Relaxed crystal structures

W2MoMnB4 (Pmm2), relaxed in r2SCAN:
{"group": "Pmm2", "cell": {"a": 3.062, "b": 3.134, "c": 8.281}, "sites": [["W", "1a", 0, 0, 0], ["W", "1b", 0, 0.5, 0.4886], ["Mo", "1c", 0.5, 0, 0.702], ["Mn", "1d", 0.5, 0.5, 0.2097], ["B", "1a", 0, 0, 0.2774], ["B", "1b", 0, 0.5, 0.792], ["B", "1c", 0.5, 0, 0.4005], ["B", "1d", 0.5, 0.5, 0.9178]]}

MoMn (Pm-3m), relaxed in r2SCAN:
{"group": "Pm-3m", "cell": {"a": 3.052}, "sites": [["Mn", "1a", 0, 0, 0], ["Mo", "1b", 0.5, 0.5, 0.5]]}

Mo7Mn (Im-3m), relaxed in r2SCAN:
{"group": "Im-3m", "cell": {"a": 6.262}, "sites": [["Mn", "2a", 0, 0, 0], ["Mo", "6b", 0, 0.5, 0.5], ["Mo", "8c", 0.25, 0.25, 0.25]]}

Mo6Mn (R-3), relaxed in r2SCAN:
{"group": "R-3", "cell": {"a": 11.74, "c": 2.697}, "sites": [["Mn", "3a", 0, 0, 0], ["Mo", "18f", 0.2371, 0.0475, 0.341]]}

Mo3Mn (Pm-3n), relaxed in r2SCAN:
{"group": "Pm-3n", "cell": {"a": 4.932}, "sites": [["Mn", "2a", 0, 0, 0], ["Mo", "6c", 0.25, 0, 0.5]]}

Mn3B4 (Immm), relaxed in r2SCAN:
{"group": "Immm", "cell": {"a": 3.002, "b": 12.874, "c": 2.943}, "sites": [["Mn", "2c", 0.5, 0.5, 0], ["Mn", "4g", 0, 0.1873, 0], ["B", "4g", 0, 0.3585, 0], ["B", "4h", 0, 0.4334, 0.5]]}
